Relaxed structures from a DFT study of SiCl3I adsorbed on Si-terminated hexagonal MoSi2(10-11)

They can include metastable forms and reference structures, such as a clean host or a free molecule. Learned potentials proposed many of the starting structures, and made any amorphous part.

A slab (Cl3IMo18Si43), relaxed in rev-vdW-DF2 with the first 27 atoms held:
65
Lattice="10.3614 0 0 -1.1248 10.3002 0 0 0 25" pbc="T T F"
Si 4.466 0.665 6
Si 9.451 2.389 6.018
Si 7.545 4.098 6
Si 2.169 5.822 6.018
Si 0.262 7.532 6
Si 5.248 9.255 6.018
Si 1.502 1.751 6.596
Si 4.58 5.184 6.596
Si 7.659 8.617 6.596
Si 7.383 1.099 7.139
Mo 5.476 2.832 7.148
Si 0.1 4.532 7.139
Mo 8.555 6.265 7.148
Si 3.179 7.965 7.139
Mo 1.273 9.699 7.148
Mo 9.818 0.487 7.717
Mo 2.536 3.92 7.717
Mo 5.614 7.354 7.717
Si 3.408 1.566 8.296
Mo 8.417 3.292 8.287
Si 6.487 4.999 8.296
Mo 1.134 6.726 8.287
Si -0.796 8.433 8.296
Mo 4.213 10.159 8.287
Si 0.491 2.657 8.839
Si 3.57 6.09 8.839
Si 6.649 9.524 8.839
Si 1.391 0.372 9.375
Si 6.366 2.105 9.43
Si 4.47 3.806 9.373
Si 9.444 5.54 9.429
Si 7.549 7.24 9.374
Si 2.161 8.971 9.431
Si 8.77 1.477 10.079
Si 1.487 4.914 10.084
Si 4.566 8.349 10.086
Mo 2.341 2.558 10.48
Mo 5.422 5.993 10.478
Mo 8.501 9.422 10.477
Si 4.276 0.841 10.59
Si 7.352 4.276 10.588
Si 0.072 7.706 10.592
Mo 6.706 0.192 11.181
Mo 9.782 3.626 11.169
Mo 2.501 7.057 11.182
Mo 5.26 3.055 11.611
Mo 8.339 6.486 11.615
Mo 1.056 9.921 11.616
Si 0.313 1.281 11.839
Si 3.395 4.711 11.834
Si 6.478 8.148 11.837
Si 7.66 2.408 12.224
Si 0.377 5.834 12.231
Si 3.456 9.273 12.233
Si 8.783 0.021 12.827
Si 3.233 1.738 12.824
Si 1.485 3.449 12.832
Si 6.304 5.167 12.825
Si 4.574 6.884 12.83
Si 9.383 8.603 12.825
Cl 5.906 0.393 15.558
I 8.462 3.032 15.632
Cl 4.847 3.499 16.122
Si 6.343 2.161 16.486
Cl 6.488 1.841 18.496

A slab (Cl3IMo18Si43), relaxed in rev-vdW-DF2 with the first 27 atoms held:
65
Lattice="10.3614 0 0 -1.1248 10.3002 0 0 0 25" pbc="T T F"
Si 4.466 0.665 6
Si 9.451 2.389 6.018
Si 7.545 4.098 6
Si 2.169 5.822 6.018
Si 0.262 7.532 6
Si 5.248 9.255 6.018
Si 1.502 1.751 6.596
Si 4.58 5.184 6.596
Si 7.659 8.617 6.596
Si 7.383 1.099 7.139
Mo 5.476 2.832 7.148
Si 0.1 4.532 7.139
Mo 8.555 6.265 7.148
Si 3.179 7.965 7.139
Mo 1.273 9.699 7.148
Mo 9.818 0.487 7.717
Mo 2.536 3.92 7.717
Mo 5.614 7.354 7.717
Si 3.408 1.566 8.296
Mo 8.417 3.292 8.287
Si 6.487 4.999 8.296
Mo 1.134 6.726 8.287
Si -0.796 8.433 8.296
Mo 4.213 10.159 8.287
Si 0.491 2.657 8.839
Si 3.57 6.09 8.839
Si 6.649 9.524 8.839
Si 1.391 0.373 9.374
Si 6.364 2.104 9.431
Si 4.471 3.806 9.374
Si 9.443 5.539 9.431
Si 7.549 7.239 9.374
Si 2.16 8.973 9.43
Si 8.767 1.482 10.086
Si 1.485 4.913 10.085
Si 4.564 8.349 10.085
Mo 2.344 2.557 10.474
Mo 5.423 5.993 10.478
Mo 8.5 9.426 10.475
Si 4.274 0.84 10.594
Si 7.353 4.275 10.591
Si 0.07 7.707 10.593
Mo 6.704 0.192 11.181
Mo 9.782 3.624 11.178
Mo 2.501 7.058 11.17
Mo 5.258 3.056 11.618
Mo 8.34 6.489 11.617
Mo 1.056 9.92 11.616
Si 0.319 1.28 11.834
Si 3.397 4.718 11.835
Si 6.475 8.147 11.83
Si 7.659 2.409 12.234
Si 0.379 5.837 12.236
Si 3.455 9.267 12.234
Si 8.776 0.021 12.827
Si 3.218 1.744 12.83
Si 1.489 3.455 12.816
Si 6.305 5.177 12.829
Si 4.567 6.889 12.83
Si 9.377 8.606 12.82
I 1.39 7.728 15.624
Cl -0.017 4.379 16.081
Cl 3.304 4.622 16.075
Si 1.572 5.531 16.666
Cl 1.558 5.686 18.701

A slab (Cl3IMo18Si43), relaxed in rev-vdW-DF2 with the first 27 atoms held:
65
Lattice="10.3614 0 0 -1.1248 10.3002 0 0 0 25" pbc="T T F"
Si 4.466 0.665 6
Si 9.451 2.389 6.018
Si 7.545 4.098 6
Si 2.169 5.822 6.018
Si 0.262 7.532 6
Si 5.248 9.255 6.018
Si 1.502 1.751 6.596
Si 4.58 5.184 6.596
Si 7.659 8.617 6.596
Si 7.383 1.099 7.139
Mo 5.476 2.832 7.148
Si 0.1 4.532 7.139
Mo 8.555 6.265 7.148
Si 3.179 7.965 7.139
Mo 1.273 9.699 7.148
Mo 9.818 0.487 7.717
Mo 2.536 3.92 7.717
Mo 5.614 7.354 7.717
Si 3.408 1.566 8.296
Mo 8.417 3.292 8.287
Si 6.487 4.999 8.296
Mo 1.134 6.726 8.287
Si -0.796 8.433 8.296
Mo 4.213 10.159 8.287
Si 0.491 2.657 8.839
Si 3.57 6.09 8.839
Si 6.649 9.524 8.839
Si 1.391 0.373 9.373
Si 6.365 2.107 9.429
Si 4.47 3.806 9.374
Si 9.443 5.538 9.431
Si 7.549 7.239 9.375
Si 2.162 8.972 9.43
Si 8.77 1.481 10.084
Si 1.487 4.916 10.086
Si 4.567 8.344 10.079
Mo 2.343 2.56 10.477
Mo 5.422 5.989 10.477
Mo 8.498 9.425 10.48
Si 4.273 0.843 10.588
Si 7.354 4.272 10.592
Si 0.072 7.707 10.59
Mo 6.703 0.193 11.169
Mo 9.783 3.624 11.182
Mo 2.503 7.059 11.181
Mo 5.26 3.052 11.615
Mo 8.338 6.488 11.616
Mo 1.056 9.922 11.611
Si 0.316 1.278 11.834
Si 3.399 4.715 11.837
Si 6.471 8.148 11.839
Si 7.659 2.4 12.231
Si 0.377 5.84 12.233
Si 3.457 9.275 12.224
Si 8.768 0.016 12.832
Si 3.225 1.734 12.824
Si 1.495 3.45 12.83
Si 6.305 5.17 12.825
Si 4.579 6.888 12.827
Si 9.39 8.605 12.824
Cl 1.698 7.283 15.56
I 4.262 9.912 15.631
Cl 1.772 0.094 16.111
Si 2.138 9.053 16.483
Cl 2.276 8.74 18.494

A slab (Cl3IMo18Si43), relaxed in rev-vdW-DF2 with the first 27 atoms held:
65
Lattice="10.3614 0 0 -1.1248 10.3002 0 0 0 25" pbc="T T F"
Si 4.466 0.665 6
Si 9.451 2.389 6.018
Si 7.545 4.098 6
Si 2.169 5.822 6.018
Si 0.262 7.532 6
Si 5.248 9.255 6.018
Si 1.502 1.751 6.596
Si 4.58 5.184 6.596
Si 7.659 8.617 6.596
Si 7.383 1.099 7.139
Mo 5.476 2.832 7.148
Si 0.1 4.532 7.139
Mo 8.555 6.265 7.148
Si 3.179 7.965 7.139
Mo 1.273 9.699 7.148
Mo 9.818 0.487 7.717
Mo 2.536 3.92 7.717
Mo 5.614 7.354 7.717
Si 3.408 1.566 8.296
Mo 8.417 3.292 8.287
Si 6.487 4.999 8.296
Mo 1.134 6.726 8.287
Si -0.796 8.433 8.296
Mo 4.213 10.159 8.287
Si 0.491 2.657 8.839
Si 3.57 6.09 8.839
Si 6.649 9.524 8.839
Si 1.391 0.373 9.374
Si 6.365 2.106 9.429
Si 4.471 3.806 9.373
Si 9.443 5.538 9.431
Si 7.549 7.239 9.373
Si 2.16 8.972 9.431
Si 8.768 1.48 10.084
Si 1.485 4.915 10.086
Si 4.564 8.348 10.086
Mo 2.343 2.559 10.478
Mo 5.421 5.992 10.477
Mo 8.5 9.423 10.476
Si 4.274 0.841 10.591
Si 7.354 4.274 10.59
Si 0.07 7.707 10.592
Mo 6.703 0.192 11.177
Mo 9.783 3.622 11.181
Mo 2.499 7.06 11.182
Mo 5.26 3.055 11.611
Mo 8.337 6.488 11.615
Mo 1.054 9.923 11.617
Si 0.316 1.28 11.833
Si 3.399 4.716 11.83
Si 6.474 8.148 11.832
Si 7.661 2.404 12.234
Si 0.376 5.84 12.235
Si 3.456 9.277 12.236
Si 8.765 0.018 12.822
Si 3.226 1.742 12.827
Si 1.495 3.458 12.826
Si 6.305 5.169 12.824
Si 4.573 6.886 12.829
Si 9.379 8.61 12.828
Cl 9.107 4.618 15.618
I 6.783 1.801 15.918
Cl 0.094 1.602 15.983
Si 8.909 2.81 16.551
Cl 8.985 3.088 18.571
